Relaxed point defects in ZnAsBa2GaO3 (P21/c)

Each is one defect in a periodic cell, named by the atoms that it adds and removes. Nearby atoms may have rearranged, and its site needn't be the most stable one. Unless it was free, the lattice is the bulk crystal's, which may come from another functional.

Ba in place of one As atom (As15Ba33Ga16O48Zn16, charge -1), loosely relaxed in r2SCAN:
128
Lattice="0 11.8206 0 0.2863 5.9103 -11.618 -17.0798 0 -0.1116" pbc="T T T"
O -11.68 13.442 -11.651
Zn -16.761 7.336 -11.55
O -11.643 7.733 -11.628
O -4.78 10.141 -11.638
O -11.69 10.583 -11.576
O -4.822 16.067 -11.634
Zn -16.732 16.318 -11.537
O -12.752 17.093 -10.915
O -9.654 5.916 -10.252
Ba -2.997 6 -10.292
Ga -11.449 6.373 -10.279
O -7.05 8.98 -10.259
As -1.522 9.098 -10.273
Ba -13.51 9.156 -10.299
As -15.432 11.843 -10.278
Ba -3.077 11.907 -10.258
As -1.485 14.639 -10.293
O -7.13 14.954 -10.254
Ba -6.867 6.081 -10.205
Ba -9.639 9.024 -10.207
Ga -11.29 11.815 -10.186
O -9.413 11.894 -10.172
Ba -6.805 11.973 -10.188
Ba -13.535 14.665 -10.23
Ba -9.738 14.875 -10.193
Ga -5.193 9.126 -10.101
Ga -5.266 15.078 -10.091
Ba -14.715 5.967 -9.488
O -4.779 7.645 -9.134
O -4.873 13.595 -9.112
Zn -0.08 7.695 -8.955
O -11.775 13.102 -8.86
Zn -0.012 15.977 -8.943
O -11.649 10.281 -8.82
Zn 0.107 13.281 -8.75
O -4.85 4.624 -8.741
O -11.933 7.335 -8.694
Zn 0.128 10.373 -8.747
O -4.875 10.504 -8.702
O -11.871 15.951 -8.39
As -1.148 5.895 -7.51
As -15.38 8.771 -7.492
Ga -11.374 14.464 -7.465
As -15.396 14.813 -7.461
O -7.19 5.738 -7.378
O -9.494 8.636 -7.42
Ga -11.383 8.744 -7.383
Ba -3.089 8.755 -7.352
O -9.5 14.547 -7.358
Ba -3.1 14.658 -7.363
Ba -9.83 5.76 -7.276
Ba -6.886 8.658 -7.307
O -7.168 11.627 -7.3
Ba -13.605 11.72 -7.312
Ba -9.791 11.658 -7.268
As -1.354 11.8 -7.303
Ba -6.901 14.564 -7.288
Ga -5.336 5.589 -7.208
Ga -5.314 11.494 -7.163
Ba -13.327 5.762 -6.775
O -4.837 7.05 -6.261
O -4.838 12.971 -6.224
O -11.798 10.066 -6.114
Zn -16.837 4.456 -5.989
Zn -16.84 7.361 -6.003
O -11.886 13.431 -6.012
Zn 0.141 10.308 -5.872
Zn 0.107 13.328 -5.865
O -4.924 4.219 -5.834
O -11.648 7.358 -5.782
O -4.891 10.132 -5.804
O -11.691 4.556 -5.428
As -1.372 3.036 -4.47
Ba -3.12 5.999 -4.506
As -1.349 8.839 -4.469
O -7.242 9.016 -4.462
As -15.563 11.834 -4.528
Ga -11.71 11.921 -4.499
Ba -9.888 2.949 -4.372
O -7.228 3.064 -4.444
As -15.455 5.924 -4.405
Ba -6.935 6.063 -4.374
Ba -9.866 8.936 -4.439
Ba -13.573 8.988 -4.404
O -9.723 11.885 -4.401
Ba -3.122 11.909 -4.436
Ba -7 11.99 -4.383
Ba -13.628 2.928 -4.34
Ga -5.375 3.234 -4.29
Ga -5.393 9.169 -4.278
Ga -11.338 5.954 -4.243
O -9.481 6.033 -4.197
O -4.893 7.69 -3.359
O -4.898 1.763 -3.342
Zn -17.002 4.443 -3.043
O -11.91 7.276 -2.991
Zn -17.003 7.411 -3.031
O -4.953 4.621 -2.933
Zn 0.043 10.353 -2.903
O -5.029 10.546 -2.913
Zn 0.025 13.303 -2.92
O -11.862 1.678 -2.779
O -11.851 4.462 -2.732
O -12.003 10.047 -2.294
Ba -13.77 11.872 -1.698
Ba -3.196 2.849 -1.582
As -1.489 5.892 -1.567
Ga -11.473 8.479 -1.573
Ba -3.21 8.791 -1.587
O -7.359 11.704 -1.551
Ba -10.02 11.795 -1.585
Ba -7.019 2.809 -1.485
As -15.604 2.944 -1.526
Ga -11.504 3.027 -1.492
O -7.245 5.757 -1.541
Ba -13.782 5.913 -1.521
Ba -7.034 8.675 -1.478
As -15.587 8.892 -1.537
As -1.455 11.815 -1.483
O -9.615 3.002 -1.387
Ga -5.401 5.612 -1.387
Ba -9.821 5.796 -1.413
O -9.622 8.665 -1.41
Ga -5.498 11.536 -1.379
O -5.017 1.18 -0.425
O -4.976 7.104 -0.443
Zn -0.095 7.423 -0.076
Zn -0.095 4.42 -0.047

Ba in place of one As atom (As15Ba33Ga16O48Zn16, charge +2, atomic moments summing to 0.5 μB), relaxed in r2SCAN:
128
Lattice="0 11.8206 0 0.2863 5.9103 -11.618 -17.0798 0 -0.1116" pbc="T T T"
Zn -16.708 10.297 -11.699
O -11.682 13.706 -11.654
O -4.755 10.092 -11.623
O -4.749 16.021 -11.633
Zn 0.262 16.404 -11.471
O -11.569 10.872 -11.381
O -12.831 17.098 -10.853
O -9.653 5.961 -10.368
Ga -11.455 6.361 -10.378
Ga -11.172 12.335 -10.388
O -7.104 8.988 -10.265
Ba -9.644 9.113 -10.262
As -15.368 11.903 -10.251
Ba -2.989 11.857 -10.25
Ba -2.995 5.958 -10.246
Ba -6.802 6.088 -10.214
Ba -14.746 6.8 -10.226
As -1.137 8.705 -10.197
Ba -13.262 9.563 -10.21
Ba -6.758 12.016 -10.203
O -9.349 12.157 -10.153
As -1.318 14.762 -10.202
Ba -9.609 15.033 -10.213
O -7.075 14.971 -10.244
Ga -5.246 9.135 -10.086
Ba -13.652 14.782 -10.129
Ga -5.214 15.075 -10.078
O -4.778 13.577 -9.152
O -4.794 7.65 -9.145
Zn -16.835 4.571 -8.944
Zn -16.762 10.291 -8.853
O -11.9 7.285 -8.805
O -11.811 13.084 -8.805
O -4.826 4.612 -8.725
O -4.825 10.493 -8.729
Zn 0.147 13.346 -8.716
Zn -0.149 7.323 -8.386
O -11.817 15.93 -8.392
O -11.74 10.115 -8.297
Ga -11.354 14.436 -7.484
O -7.187 5.682 -7.388
Ga -11.368 8.547 -7.448
As -15.362 8.688 -7.423
O -7.169 11.574 -7.356
As -15.435 14.779 -7.363
Ba -9.789 5.711 -7.347
O -9.507 8.584 -7.335
Ba -6.894 8.627 -7.286
Ba -3.133 8.705 -7.327
Ba -9.748 11.645 -7.34
As -1.277 11.693 -7.348
Ba -6.87 14.541 -7.298
O -9.499 14.561 -7.312
Ba -3.077 14.61 -7.349
Ga -5.323 5.556 -7.18
Ba -13.551 5.701 -7.152
As -1.448 5.732 -7.174
Ga -5.319 11.449 -7.19
Ba -13.646 11.751 -7.215
O -4.86 12.936 -6.261
O -4.893 7.034 -6.218
Zn -16.918 4.376 -5.904
O -11.859 7.604 -5.889
Zn 0.116 13.269 -5.868
O -11.87 13.515 -5.922
O -4.909 4.192 -5.826
O -4.903 10.097 -5.821
Zn 0.142 10.253 -5.837
Zn 0.098 7.304 -5.734
O -11.906 4.759 -5.447
O -11.967 10.656 -5.408
Ga -11.422 12.167 -4.58
Ba -9.842 3.165 -4.471
Ga -11.423 6.253 -4.538
O -7.25 9.03 -4.453
Ba -9.834 9.081 -4.454
As -15.529 11.798 -4.494
Ba -3.16 11.871 -4.507
As -1.385 2.93 -4.393
Ba -13.719 3.044 -4.37
O -7.246 3.117 -4.445
As -15.475 5.898 -4.391
Ba -3.172 5.973 -4.393
O -9.579 6.113 -4.385
Ba -6.953 6.092 -4.392
As -1.377 8.823 -4.399
Ba -13.715 8.946 -4.378
O -9.572 12.022 -4.415
Ba -6.932 12.002 -4.409
Ga -5.391 3.249 -4.281
Ga -5.395 9.156 -4.27
O -4.919 1.759 -3.359
O -4.942 7.672 -3.33
Zn -17 4.361 -3.001
O -11.935 7.209 -2.994
O -11.914 13.115 -3.031
Zn -0.014 13.217 -2.977
O -4.983 4.596 -2.907
Zn 0.048 10.292 -2.903
O -4.98 10.517 -2.926
Zn 0.063 7.361 -2.848
O -12.038 4.144 -2.572
O -11.938 10.087 -2.432
Ga -11.512 2.659 -1.686
Ga -11.439 8.53 -1.668
Ba -13.798 11.692 -1.722
Ba -3.254 2.808 -1.557
Ba -9.872 5.696 -1.58
Ba -9.845 11.683 -1.608
As -1.633 11.66 -1.618
Ba -7.014 2.732 -1.505
O -9.653 2.76 -1.517
O -7.302 5.684 -1.528
As -1.423 5.788 -1.455
Ba -13.795 5.875 -1.547
O -9.597 8.649 -1.518
Ba -6.996 8.639 -1.487
Ba -3.219 8.697 -1.533
As -15.592 8.899 -1.482
O -7.296 11.62 -1.543
As -15.55 2.784 -1.448
Ga -5.451 5.551 -1.361
Ga -5.433 11.475 -1.378
O -5.006 1.133 -0.416
O -4.973 7.024 -0.425
Zn -0.344 1.364 -0.31
O -12.036 1.834 -0.093
Zn -0.079 7.439 -0.013

Ba in place of one As atom (As15Ba33Ga16O48Zn16, charge +4, atomic moments summing to 0.5 μB), loosely relaxed in r2SCAN:
128
Lattice="0 11.8206 0 0.2863 5.9103 -11.618 -17.0798 0 -0.1116" pbc="T T T"
Zn -16.741 13.207 -11.724
O -11.693 13.54 -11.663
O -4.786 10.116 -11.622
O -4.739 16.034 -11.626
O -11.742 10.664 -11.306
O -13.346 5.637 -10.493
O -9.842 5.725 -10.443
Ga -11.256 12.13 -10.356
Ba -15.799 5.987 -10.285
Ba -3.033 6.015 -10.261
Ga -11.605 6.267 -10.326
O -7.134 8.974 -10.255
Ba -9.731 9.053 -10.262
Ba -3.031 11.902 -10.261
Ba -6.851 6.087 -10.216
As -1.202 8.912 -10.238
Ba -13.428 9.058 -10.213
As -15.234 11.852 -10.241
O -9.413 11.961 -10.192
Ba -6.806 12.003 -10.201
As -1.197 14.809 -10.17
Ba -9.611 14.873 -10.231
O -7.08 14.956 -10.248
Ga -5.283 9.147 -10.089
Ba -13.536 14.75 -10.132
Ga -5.23 15.084 -10.082
O -4.79 7.663 -9.169
O -4.75 13.595 -9.166
O -11.679 7.278 -8.756
Zn -16.743 10.422 -8.845
O -11.776 13.066 -8.82
Zn -16.82 13.203 -8.813
O -4.827 4.632 -8.74
O -4.844 10.51 -8.73
O -11.819 15.894 -8.462
O -11.819 10.067 -8.363
Zn -0.218 7.861 -8.278
Zn -0.019 15.826 -8.285
Ga -11.335 14.427 -7.498
Ba -9.794 5.693 -7.377
O -7.196 5.718 -7.423
Ga -11.338 8.596 -7.404
As -15.307 8.767 -7.406
O -7.163 11.631 -7.361
Ba -13.501 5.776 -7.284
As -1.241 5.879 -7.311
Ba -6.913 8.652 -7.284
Ba -3.207 8.755 -7.322
Ba -9.742 11.607 -7.344
Ba -13.564 11.701 -7.263
As -1.284 11.763 -7.328
Ba -6.888 14.542 -7.294
O -9.491 14.582 -7.324
Ba -3.143 14.635 -7.33
As -15.32 14.694 -7.28
Ga -5.348 5.575 -7.202
O -9.49 8.722 -7.232
Ga -5.321 11.481 -7.188
O -4.865 7.042 -6.255
O -4.828 12.953 -6.256
Zn -16.919 10.331 -5.956
O -11.873 7.621 -5.888
O -11.856 13.515 -5.944
O -4.911 4.223 -5.837
Zn -16.838 4.448 -5.79
Zn -16.839 7.383 -5.822
O -4.9 10.138 -5.814
Zn 0.12 13.277 -5.828
O -11.885 4.783 -5.522
O -11.914 10.644 -5.388
Ga -11.411 6.26 -4.567
Ga -11.394 12.189 -4.599
Ba -9.828 3.185 -4.474
O -7.245 3.154 -4.451
Ba -3.162 6.005 -4.462
As -15.439 11.828 -4.495
Ba -3.154 11.92 -4.451
As -1.357 2.999 -4.406
Ba -13.635 3.085 -4.402
As -15.387 5.968 -4.398
O -9.57 6.122 -4.393
Ba -6.964 6.12 -4.395
As -1.344 8.889 -4.411
Ba -9.812 9.073 -4.434
O -7.243 9.066 -4.434
Ba -6.942 12.033 -4.399
O -9.551 12.053 -4.424
Ga -5.4 3.286 -4.283
Ba -13.643 8.977 -4.334
Ga -5.398 9.196 -4.269
O -4.907 1.796 -3.373
O -4.907 7.699 -3.371
Zn -16.961 13.317 -3.164
Zn -16.907 10.345 -3.131
Zn -16.955 4.465 -3.026
O -11.928 7.206 -3.015
O -11.924 13.103 -3.049
O -4.96 4.638 -2.924
Zn 0.057 7.379 -2.907
O -4.948 10.543 -2.914
O -11.976 4.123 -2.594
O -12.043 10.068 -2.218
Ga -11.492 2.626 -1.693
Ba -3.319 2.861 -1.582
As -15.458 2.963 -1.561
Ba -9.888 5.657 -1.551
Ga -11.447 8.466 -1.641
Ba -3.308 8.703 -1.572
Ba -9.886 11.651 -1.582
Ba -13.795 11.816 -1.634
O -9.648 2.736 -1.485
Ba -7.051 2.731 -1.505
O -7.319 5.69 -1.549
Ba -13.712 5.815 -1.494
As -1.421 5.884 -1.493
O -9.61 8.601 -1.498
Ba -7.036 8.636 -1.491
As -15.489 8.865 -1.486
O -7.311 11.604 -1.52
As -1.39 11.821 -1.488
Ga -5.477 5.562 -1.373
Ga -5.46 11.474 -1.367
Zn -0.298 1.939 -0.469
Zn -0.377 9.879 -0.457
O -4.993 1.141 -0.44
O -4.985 7.04 -0.45
O -12.026 1.651 -0.176
Zn -16.979 4.538 -0.128

Zn in place of one O atom (As16Ba32Ga16O47Zn17, charge +2), relaxed in r2SCAN:
128
Lattice="0 11.8206 0 0.2863 5.9103 -11.618 -17.0798 0 -0.1116" pbc="T T T"
Zn -16.787 7.417 -11.718
Zn -16.769 10.364 -11.697
O -11.717 7.881 -11.622
O -4.742 10.139 -11.625
Zn 0.246 13.322 -11.584
O -4.762 16.039 -11.619
Zn 0.242 16.284 -11.583
O -11.77 16.697 -11.323
Ga -11.3 6.334 -10.369
Ga -11.414 12.069 -10.428
O -7.064 9.046 -10.25
O -9.538 11.9 -10.322
Ba -9.766 14.951 -10.264
O -7.132 14.954 -10.257
As -15.373 5.912 -10.195
Ba -2.998 6.014 -10.247
Ba -6.792 6.11 -10.204
O -9.445 6.198 -10.204
As -1.23 8.909 -10.187
As -15.303 11.855 -10.233
Ba -2.995 11.935 -10.235
Ba -6.811 12.02 -10.208
As -1.244 14.806 -10.169
Ba -13.571 14.914 -10.19
Ba -9.569 9.01 -10.15
Ga -5.209 9.185 -10.078
Ga -5.265 15.089 -10.08
Ba -13.905 8.757 -9.901
O -4.762 7.701 -9.137
O -4.806 13.608 -9.139
O -11.778 13.073 -8.863
O -11.849 7.14 -8.781
Zn -16.852 13.305 -8.807
Zn 0.209 4.42 -8.666
O -4.846 4.631 -8.727
Zn 0.128 7.369 -8.672
Zn 0.189 10.381 -8.681
O -4.829 10.551 -8.722
O -11.916 9.983 -8.46
O -11.851 15.921 -8.363
Ga -11.4 8.534 -7.493
Ga -11.384 14.411 -7.483
Ba -9.79 5.7 -7.365
O -9.535 8.675 -7.36
Ba -9.811 11.604 -7.392
O -7.191 11.616 -7.373
O -7.179 5.72 -7.347
As -1.359 5.871 -7.284
Ba -6.855 8.652 -7.278
Ba -3.067 8.773 -7.334
Ba -13.656 11.724 -7.299
As -1.315 11.823 -7.282
O -9.522 14.538 -7.316
Ba -6.876 14.564 -7.306
Ba -3.079 14.666 -7.335
As -15.387 14.754 -7.315
Ga -5.315 5.583 -7.178
Ba -13.635 5.755 -7.223
As -15.506 8.852 -7.235
Ga -5.328 11.498 -7.18
O -4.862 7.068 -6.235
O -4.877 12.979 -6.235
O -11.869 7.592 -5.932
O -11.891 13.505 -5.919
O -4.887 4.23 -5.82
Zn 0.125 4.425 -5.818
Zn 0.027 7.396 -5.782
O -4.907 10.141 -5.82
Zn 0.144 13.312 -5.798
Zn 0.104 10.398 -5.746
O -11.902 10.649 -5.539
O -11.942 4.712 -5.309
Ga -11.434 6.282 -4.575
Ga -11.451 12.135 -4.603
Ba -9.793 3.128 -4.534
O -7.234 3.151 -4.471
As -15.544 5.962 -4.463
Ba -9.848 9.085 -4.491
As -1.354 2.988 -4.359
Ba -3.143 6.019 -4.426
Ba -6.925 6.122 -4.408
O -9.577 6.158 -4.405
As -1.446 8.936 -4.371
Ba -13.713 9.023 -4.421
O -7.24 9.069 -4.439
As -15.459 11.881 -4.413
Ba -3.145 11.944 -4.433
O -9.603 12.028 -4.396
Ba -6.95 12.019 -4.399
Ba -13.755 3.066 -4.342
Ga -5.378 3.278 -4.281
Ga -5.376 9.193 -4.266
O -4.929 1.8 -3.332
O -4.928 7.708 -3.325
Zn -16.972 1.52 -2.981
Zn -16.982 4.43 -2.982
O -11.986 7.171 -3.022
O -11.998 13.078 -3.049
O -4.97 4.637 -2.915
Zn -0.016 7.449 -2.921
Zn 0.046 10.407 -2.917
O -4.957 10.551 -2.912
O -11.995 10.031 -2.591
O -12.098 4.12 -2.053
Ga -11.388 2.44 -1.746
O -9.578 2.631 -1.657
Ba -14.133 6.139 -1.651
Ga -11.543 8.52 -1.696
Ba -9.825 5.808 -1.632
Ba -9.877 11.499 -1.551
Ba -6.981 2.731 -1.501
Ba -3.199 2.861 -1.53
O -7.296 5.726 -1.538
As -1.435 5.895 -1.473
O -9.677 8.62 -1.506
Ba -6.996 8.658 -1.489
Ba -3.209 8.766 -1.513
As -15.618 8.931 -1.527
O -7.305 11.59 -1.537
Ba -13.826 11.722 -1.47
As -1.437 11.845 -1.475
As -15.453 2.993 -1.435
Ga -5.438 5.587 -1.366
Ga -5.447 11.488 -1.364
O -4.992 1.154 -0.432
O -4.992 7.07 -0.422
Zn -12.394 4.264 -0.151
O -12.067 7.589 -0.14

Zn in place of one O atom (As16Ba32Ga16O47Zn17, charge -2), loosely relaxed in r2SCAN:
128
Lattice="0 11.8206 0 0.2863 5.9103 -11.618 -17.0798 0 -0.1116" pbc="T T T"
Zn -16.763 10.342 -11.725
O -11.632 7.218 -11.593
O -4.829 10.286 -11.633
Zn 0.28 13.298 -11.612
O -4.763 16.196 -11.64
Zn 0.23 16.247 -11.612
O -11.688 16.265 -11.534
Ga -11.429 12.128 -10.396
As -15.273 11.811 -10.298
O -9.556 11.881 -10.278
Ba -13.555 14.787 -10.263
O -7.041 14.773 -10.256
Ga -11.317 5.814 -10.239
As -15.373 5.881 -10.247
Ba -6.763 5.885 -10.203
Ba -3.068 5.909 -10.196
Ba -9.648 8.752 -10.175
O -7.09 8.835 -10.247
Ga -5.195 8.877 -10.178
As -1.227 8.865 -10.181
Ba -6.843 11.829 -10.23
Ba -3.099 11.805 -10.187
Ba -9.664 14.796 -10.216
Ga -5.156 14.772 -10.176
As -1.242 14.75 -10.168
O -9.436 5.836 -10.132
Ba -13.729 8.66 -10.036
O -11.769 13.202 -8.852
O -11.769 7.09 -8.817
O -4.851 7.43 -8.831
Zn -16.855 10.363 -8.833
Zn -16.828 13.254 -8.843
O -4.877 13.309 -8.815
O -4.843 4.439 -8.733
Zn 0.161 7.356 -8.689
O -4.909 10.358 -8.742
O -11.79 16.069 -8.71
Zn 0.182 16.23 -8.688
O -11.963 9.912 -8.476
Ga -11.423 8.483 -7.471
O -7.195 11.77 -7.359
As -15.389 14.765 -7.36
Ba -13.626 5.793 -7.332
Ba -9.7 5.767 -7.316
O -7.092 5.858 -7.343
Ga -5.21 5.864 -7.273
As -1.36 5.884 -7.274
O -9.571 8.682 -7.334
Ba -6.874 8.814 -7.303
As -15.452 8.856 -7.319
Ba -3.159 8.857 -7.292
Ba -9.886 11.746 -7.34
Ba -13.563 11.784 -7.339
Ga -5.297 11.774 -7.285
As -1.295 11.821 -7.276
O -9.547 14.728 -7.318
Ba -6.875 14.733 -7.311
Ba -3.154 14.733 -7.278
Ga -11.423 14.77 -7.34
O -11.849 13.481 -5.964
O -11.765 4.538 -5.898
O -4.933 7.332 -5.92
O -11.917 7.467 -5.938
O -4.982 13.223 -5.932
Zn -16.922 13.317 -5.915
O -4.905 4.378 -5.815
Zn 0.115 4.41 -5.828
Zn 0.054 7.416 -5.823
O -4.944 10.306 -5.844
Zn 0.123 10.366 -5.776
O -11.905 10.656 -5.589
As -15.523 5.961 -4.521
Ga -11.502 6.007 -4.518
O -9.613 6.075 -4.468
Ba -9.877 8.944 -4.471
O -7.214 8.911 -4.45
Ba -13.644 9.014 -4.467
Ba -9.859 3.022 -4.408
O -7.223 3.014 -4.445
Ga -5.336 3.005 -4.368
Ba -13.623 3.082 -4.43
Ba -3.219 5.929 -4.37
Ba -6.929 5.958 -4.432
Ga -5.324 8.914 -4.369
As -1.427 8.895 -4.364
Ba -3.236 11.847 -4.395
As -15.449 11.878 -4.442
Ba -6.963 11.859 -4.411
Ga -11.497 11.951 -4.352
As -1.362 2.96 -4.348
O -9.636 11.963 -4.316
O -11.997 4.811 -3.146
O -11.87 7.57 -3.079
Zn -16.965 1.516 -2.994
O -5.007 1.563 -3.033
Zn -16.98 4.454 -3.007
O -5.004 7.465 -3.021
O -11.985 13.273 -3.016
O -5.021 4.489 -2.916
Zn 0.021 7.413 -2.928
O -4.996 10.389 -2.937
Zn 0.048 10.413 -2.936
O -11.903 10.367 -2.765
Ba -13.897 6.199 -1.81
Ba -9.892 6.013 -1.672
O -7.299 5.901 -1.563
As -15.588 8.925 -1.575
Ga -11.544 8.894 -1.59
Ga -11.576 2.566 -1.468
O -9.705 2.726 -1.542
Ba -7.032 2.907 -1.514
As -15.456 3.01 -1.514
Ba -3.303 2.952 -1.47
Ga -5.411 5.872 -1.467
As -1.44 5.903 -1.463
Ba -3.281 8.848 -1.473
O -9.662 8.86 -1.497
Ba -6.986 8.851 -1.511
Ba -9.832 11.699 -1.466
Ba -13.767 11.761 -1.476
O -7.243 11.779 -1.532
Ga -5.362 11.786 -1.463
As -1.45 11.851 -1.469
Zn -12.27 4.375 -0.188
O -12.001 7.566 -0.247
O -5.078 1.417 -0.111
Zn -17.075 1.519 -0.13
O -5.082 7.307 -0.113

Zn in place of one O atom (As16Ba32Ga16O47Zn17, charge -4), loosely relaxed in r2SCAN:
128
Lattice="0 11.8206 0 0.2863 5.9103 -11.618 -17.0798 0 -0.1116" pbc="T T T"
O -11.693 10.461 -11.66
O -4.805 10.312 -11.645
Zn 0.245 13.293 -11.587
O -11.666 13.354 -11.6
O -4.785 16.218 -11.636
O -11.744 16.296 -11.625
Zn 0.184 16.259 -11.595
As -15.399 5.906 -10.31
Ga -11.357 5.902 -10.334
Ba -13.491 8.883 -10.322
Ba -9.705 8.91 -10.337
O -7.068 8.863 -10.287
As -15.35 11.805 -10.267
Ga -11.356 11.865 -10.269
O -7.047 14.781 -10.253
O -9.476 5.851 -10.246
Ba -6.81 5.916 -10.235
Ba -3.08 5.928 -10.177
Ga -5.185 8.883 -10.195
O -9.473 11.819 -10.194
Ba -6.825 11.844 -10.213
Ba -3.088 11.824 -10.189
Ba -13.497 14.713 -10.24
Ba -9.709 14.762 -10.214
Ga -5.166 14.798 -10.183
As -1.306 14.759 -10.163
As -1.252 8.858 -10.149
O -11.783 7.188 -8.966
Zn -16.86 7.39 -8.803
O -4.882 7.436 -8.825
Zn -16.817 10.315 -8.796
O -11.76 10.289 -8.799
O -11.756 13.198 -8.756
O -4.85 13.354 -8.835
O -11.763 16.077 -8.751
O -4.873 4.468 -8.735
O -4.883 10.369 -8.737
Zn 0.172 13.237 -8.737
Zn 0.156 16.243 -8.722
Ba -13.76 5.641 -7.566
Ga -11.435 8.818 -7.594
O -9.54 8.887 -7.452
Ba -9.789 5.785 -7.424
O -7.163 5.876 -7.362
As -15.48 14.722 -7.379
Ga -11.414 14.684 -7.353
Ga -5.276 5.876 -7.282
As -1.326 5.912 -7.27
As -15.333 8.824 -7.313
Ba -6.914 8.842 -7.327
Ba -3.17 8.838 -7.275
Ba -13.543 11.759 -7.315
Ba -9.805 11.772 -7.317
O -7.133 11.809 -7.343
Ga -5.249 11.778 -7.273
As -1.342 11.778 -7.271
O -9.517 14.707 -7.341
Ba -6.87 14.73 -7.319
Ba -3.146 14.759 -7.281
O -11.793 4.255 -5.99
O -4.98 7.319 -5.927
Zn -16.926 7.403 -5.915
Zn -12.338 7.471 -5.856
O -4.927 13.226 -5.927
O -11.816 13.32 -5.921
O -4.936 4.397 -5.835
Zn 0.115 4.442 -5.786
O -4.953 10.285 -5.817
Zn 0.132 10.321 -5.823
Zn 0.049 13.317 -5.812
O -11.935 10.538 -5.587
Ba -13.676 2.934 -4.5
Ba -9.811 2.91 -4.459
O -7.184 2.953 -4.454
Ga -11.557 5.627 -4.513
As -15.439 5.946 -4.481
Ga -5.304 2.989 -4.376
As -1.435 3 -4.368
O -9.647 5.776 -4.403
Ba -6.991 5.924 -4.411
Ba -3.239 5.943 -4.381
O -7.267 8.892 -4.431
Ga -5.374 8.896 -4.371
As -1.392 8.875 -4.363
Ba -3.221 11.833 -4.382
As -15.57 11.893 -4.439
Ga -11.508 11.922 -4.398
Ba -6.951 11.852 -4.402
Ba -9.953 8.978 -4.345
O -9.61 11.858 -4.348
Ba -13.883 9.178 -4.141
O -11.926 13.314 -3.066
O -4.982 1.552 -3.016
O -11.938 4.413 -2.991
Zn -16.984 4.492 -3.039
O -5.031 7.468 -3.03
Zn 0.007 1.528 -2.883
O -5.034 4.49 -2.927
Zn 0.05 7.378 -2.9
O -5.028 10.389 -2.929
Zn 0.005 10.395 -2.874
O -11.989 7.69 -2.764
O -11.89 10.471 -2.795
As -15.583 2.986 -1.561
Ga -11.603 2.963 -1.603
Ba -13.681 5.998 -1.568
Ba -9.989 5.983 -1.56
O -9.714 2.996 -1.548
Ba -7.032 2.955 -1.517
Ba -3.29 2.966 -1.471
O -7.306 5.927 -1.541
Ga -5.42 5.898 -1.471
As -1.482 5.926 -1.474
As -15.638 8.899 -1.476
Ba -7.041 8.875 -1.482
Ba -3.302 8.855 -1.483
Ga -11.582 9 -1.464
O -7.259 11.841 -1.542
Ga -5.377 11.807 -1.471
As -1.521 11.845 -1.455
Ba -13.731 11.903 -1.519
Ba -9.913 11.866 -1.518
O -9.687 8.976 -1.428
O -11.958 1.543 -0.171
O -5.07 1.429 -0.113
O -5.084 7.332 -0.122
Zn -0.04 1.524 -0.019
Zn -0.029 4.435 0
